Relaxed structures: Fm-3m Al(111) on P42/m La2Pd2O5(110)

8 cells of Al(111) on 1 of La2Pd2O5(110), with [10-1] along [001]; the film is strained by −0.3% and −3.1% in the plane and +1.5% along its normal. The learned potential PET-MAD placed the film on the substrate, for up to three pairs of terminations. DFT then relaxed up to 6 Å on each side of the interface, with the rest of the substrate held and the rest of the film rigid, and the same atoms of each slab alone.

The interface (Al48La20O50Pd20), relaxed in r2SCAN+rVV10:
138
Lattice="5.6108 0 0 0 9.4439 0 0 0 50.4" pbc="T T F"
O 1.453 3.623 6.812
O 4.158 3.625 6.812
La 5.61 8.304 6.966
Pd 2.804 5.053 7.206
O 1.409 6.567 7.591
O 4.201 6.567 7.587
La 2.806 1.966 7.84
Pd 0 3.375 8.143
O 1.38 9.398 8.34
O 4.235 9.397 8.349
Pd 5.609 6.077 8.991
La 2.805 7.661 9.302
O 1.378 2.851 9.593
O 4.235 2.854 9.593
Pd 2.804 4.278 9.972
La 0.001 0.751 10.263
O 1.435 5.715 10.411
O 4.174 5.717 10.41
O 1.434 8.496 11.381
O 4.178 8.498 11.383
La -0.001 3.983 11.529
Pd 2.805 0.453 11.909
O 1.36 1.863 12.292
O 4.251 1.863 12.292
La 2.805 6.471 12.518
Pd 0 8.094 12.806
O 1.403 4.722 13.259
O 4.208 4.722 13.259
Pd 0 1.349 13.712
La 2.805 2.973 13.999
O 1.36 7.581 14.225
O 4.251 7.581 14.225
Pd 2.805 8.991 14.608
La 0 5.462 15.007
O 1.445 0.966 15.121
O 4.165 0.966 15.121
O 1.445 3.756 16.118
O 4.165 3.756 16.118
La 0 8.704 16.232
Pd 2.805 5.175 16.631
O 1.36 6.585 17.014
O 4.251 6.585 17.014
La 2.805 1.748 17.24
Pd 0 3.372 17.527
O 1.403 0 17.98
O 4.208 0 17.98
Pd 0 6.072 18.434
La 2.805 7.695 18.721
O 1.36 2.859 18.947
O 4.251 2.859 18.947
Pd 2.805 4.269 19.33
La 0 0.74 19.729
O 1.445 5.688 19.843
O 4.165 5.688 19.843
O 1.445 8.478 20.84
O 4.165 8.478 20.84
La 0 3.982 20.954
Pd 2.805 0.453 21.353
O 1.36 1.863 21.736
O 4.251 1.863 21.736
La 2.805 6.471 21.962
Pd 0 8.094 22.249
O 1.403 4.722 22.703
O 4.208 4.722 22.703
Pd 0 1.349 23.155
La 2.805 2.973 23.443
O 1.36 7.581 23.668
O 4.251 7.581 23.668
Pd 2.805 8.991 24.052
La 0 5.456 24.453
O 1.44 0.96 24.565
O 4.17 0.96 24.565
O 1.451 3.767 25.566
O 4.159 3.767 25.566
La 0 8.713 25.677
Pd 2.805 5.174 26.066
O 1.377 6.598 26.423
O 4.233 6.598 26.423
La 2.805 1.806 26.694
Pd -0.001 3.382 26.979
O 1.398 9.414 27.502
O 4.212 9.414 27.502
Pd 0 6.127 27.878
La 2.805 7.678 28.047
O 1.372 2.751 28.328
O 4.238 2.751 28.329
La 5.61 1.071 29.054
O 1.359 5.998 29.547
O 4.251 5.997 29.547
Pd 2.804 2.84 30.089
Al 2.805 5.298 30.363
Al 0 5.883 30.781
Al 2.803 0.984 31.799
Al 1.333 3.478 31.953
Al 4.274 3.478 31.953
Al 1.391 8.039 31.98
Al 4.214 8.038 31.98
Al 5.608 0.973 32.232
Al 2.803 4.146 34.248
Al 1.404 6.442 34.205
Al 4.2 6.442 34.206
Al 2.802 8.839 34.242
Al 1.426 1.778 34.297
Al 4.179 1.778 34.297
Al 5.608 4.128 34.307
Al 5.608 8.797 34.327
Al 1.4 0.181 36.624
Al 4.205 0.181 36.624
Al 2.803 2.542 36.624
Al 5.608 2.542 36.624
Al 1.4 4.903 36.624
Al 4.205 4.903 36.624
Al 2.803 7.264 36.624
Al 5.608 7.264 36.624
Al 2.803 0.968 38.956
Al 5.608 0.968 38.956
Al 1.4 3.329 38.956
Al 4.205 3.329 38.956
Al 2.803 5.69 38.956
Al 5.608 5.69 38.956
Al 1.4 8.051 38.956
Al 4.205 8.051 38.956
Al 1.403 1.733 41.282
Al 4.208 1.733 41.282
Al 0 4.094 41.282
Al 2.805 4.094 41.282
Al 1.403 6.455 41.282
Al 4.208 6.455 41.282
Al 0 8.816 41.282
Al 2.805 8.816 41.282
Al 1.4 0.148 43.627
Al 4.206 0.148 43.627
Al 2.803 2.509 43.627
Al 5.608 2.509 43.627
Al 1.4 4.87 43.627
Al 4.206 4.87 43.627
Al 2.803 7.231 43.627
Al 5.608 7.231 43.627

The strained slab of Fm-3m Al(111) alone (Al48), relaxed in r2SCAN+rVV10:
48
Lattice="5.6108 0 0 0 9.4439 0 0 0 25.6" pbc="T T F"
Al 2.798 1.064 6.964
Al 5.604 1.064 6.964
Al 1.396 3.425 6.964
Al 4.201 3.425 6.964
Al 2.798 5.786 6.964
Al 5.604 5.786 6.964
Al 1.396 8.147 6.964
Al 4.201 8.147 6.964
Al 1.4 1.846 9.307
Al 4.205 1.846 9.307
Al 2.803 4.207 9.307
Al 5.608 4.207 9.307
Al 1.4 6.568 9.307
Al 4.205 6.568 9.307
Al 2.803 8.929 9.307
Al 5.608 8.929 9.307
Al 1.398 0.256 11.633
Al 4.204 0.256 11.633
Al 2.801 2.617 11.633
Al 5.606 2.617 11.633
Al 1.398 4.978 11.633
Al 4.204 4.978 11.633
Al 2.801 7.339 11.633
Al 5.606 7.339 11.633
Al 2.801 1.043 13.965
Al 5.606 1.043 13.965
Al 1.398 3.404 13.965
Al 4.204 3.404 13.965
Al 2.801 5.765 13.965
Al 5.606 5.765 13.965
Al 1.398 8.126 13.965
Al 4.204 8.126 13.965
Al 1.401 1.808 16.291
Al 4.207 1.808 16.291
Al 2.804 4.169 16.291
Al 5.609 4.169 16.291
Al 1.401 6.53 16.291
Al 4.207 6.53 16.291
Al 2.804 8.891 16.291
Al 5.609 8.891 16.291
Al 1.399 0.223 18.636
Al 4.204 0.223 18.636
Al 2.801 2.584 18.636
Al 5.607 2.584 18.636
Al 1.399 4.945 18.636
Al 4.204 4.945 18.636
Al 2.801 7.306 18.636
Al 5.607 7.306 18.636

The interface (Al48La20O50Pd20), relaxed in r2SCAN+rVV10:
138
Lattice="5.6108 0 0 0 9.4439 0 0 0 51.2" pbc="T T F"
La 5.61 5.403 6.613
O 1.379 3.662 7.224
O 4.235 3.664 7.223
Pd 2.806 5.02 7.717
O 1.386 6.418 8.121
O 4.229 6.42 8.118
La 2.805 1.714 8.455
Pd 0 3.331 8.709
O 1.459 0.063 9.133
O 4.153 0.066 9.138
Pd 5.61 6.051 9.6
La 2.808 7.794 9.769
O 1.374 2.885 10.115
O 4.239 2.888 10.115
Pd 2.805 4.304 10.482
La 0.002 0.679 10.78
O 1.433 5.707 10.983
O 4.176 5.708 10.983
O 1.452 8.47 11.98
O 4.162 8.474 11.981
La 5.61 3.951 12.104
Pd 2.805 0.453 12.482
O 1.36 1.863 12.865
O 4.251 1.863 12.865
La 2.805 6.471 13.091
Pd 0 8.094 13.378
O 1.403 4.722 13.831
O 4.208 4.722 13.831
Pd 0 1.349 14.284
La 2.805 2.973 14.571
O 1.36 7.581 14.797
O 4.251 7.581 14.797
Pd 2.805 8.991 15.181
La 0 5.462 15.58
O 1.445 0.966 15.694
O 4.165 0.966 15.694
O 1.445 3.756 16.69
O 4.165 3.756 16.69
La 0 8.704 16.805
Pd 2.805 5.175 17.204
O 1.36 6.585 17.587
O 4.251 6.585 17.587
La 2.805 1.748 17.813
Pd 0 3.372 18.1
O 1.403 0 18.553
O 4.208 0 18.553
Pd 0 6.072 19.006
La 2.805 7.695 19.293
O 1.36 2.859 19.519
O 4.251 2.859 19.519
Pd 2.805 4.269 19.903
La 0 0.74 20.302
O 1.445 5.688 20.416
O 4.165 5.688 20.416
O 1.445 8.478 21.412
O 4.165 8.478 21.412
La 0 3.982 21.527
Pd 2.805 0.453 21.926
O 1.36 1.863 22.309
O 4.251 1.863 22.309
La 2.805 6.471 22.535
Pd 0 8.094 22.822
O 1.403 4.722 23.275
O 4.208 4.722 23.275
Pd 0 1.349 23.728
La 2.805 2.973 24.015
O 1.36 7.581 24.241
O 4.251 7.581 24.241
Pd 2.805 8.991 24.625
La 5.61 5.523 24.985
O 1.437 0.957 25.139
O 4.173 0.958 25.139
O 1.455 3.811 26.056
O 4.152 3.813 26.055
La 5.609 8.715 26.373
Pd 2.803 5.181 26.69
La 2.803 1.609 27.232
O 1.356 6.557 27.176
O 4.248 6.558 27.175
Pd 5.608 3.449 27.381
O 1.455 9.367 28.01
O 4.151 9.367 28.01
Pd 5.606 6.09 28.62
O 1.453 2.998 28.749
O 4.15 3 28.748
La 2.802 7.782 28.778
Pd 2.8 4.36 29.427
O 1.357 5.656 30.141
O 4.242 5.659 30.14
La 5.606 3.322 30.396
Al 1.398 6.1 31.918
Al 4.194 6.1 31.917
Al 2.793 8.401 32.81
Al 5.598 8.389 32.783
Al 2.793 3.833 32.893
Al 1.372 1.437 32.978
Al 4.212 1.436 32.976
Al 5.598 4.058 33.297
Al 2.791 0.692 35.247
Al 2.789 5.463 35.177
Al 1.392 7.794 35.162
Al 4.189 7.794 35.162
Al 5.596 0.701 35.258
Al 1.413 3.078 35.329
Al 4.167 3.078 35.328
Al 5.595 5.506 35.414
Al 2.79 2.312 37.622
Al 5.596 2.312 37.622
Al 1.387 4.673 37.622
Al 4.193 4.673 37.622
Al 2.79 7.034 37.622
Al 5.596 7.034 37.622
Al 1.387 9.395 37.622
Al 4.193 9.395 37.622
Al 1.387 1.525 39.954
Al 4.193 1.525 39.954
Al 2.79 3.886 39.954
Al 5.596 3.886 39.954
Al 1.387 6.247 39.954
Al 4.193 6.247 39.954
Al 2.79 8.608 39.954
Al 5.596 8.608 39.954
Al 2.793 0.76 42.281
Al 5.598 0.76 42.281
Al 1.39 3.121 42.281
Al 4.196 3.121 42.281
Al 2.793 5.482 42.281
Al 5.598 5.482 42.281
Al 1.39 7.843 42.281
Al 4.196 7.843 42.281
Al 2.791 2.345 44.625
Al 5.596 2.345 44.625
Al 1.388 4.706 44.625
Al 4.193 4.706 44.625
Al 2.791 7.067 44.625
Al 5.596 7.067 44.625
Al 1.388 9.428 44.625
Al 4.193 9.428 44.625
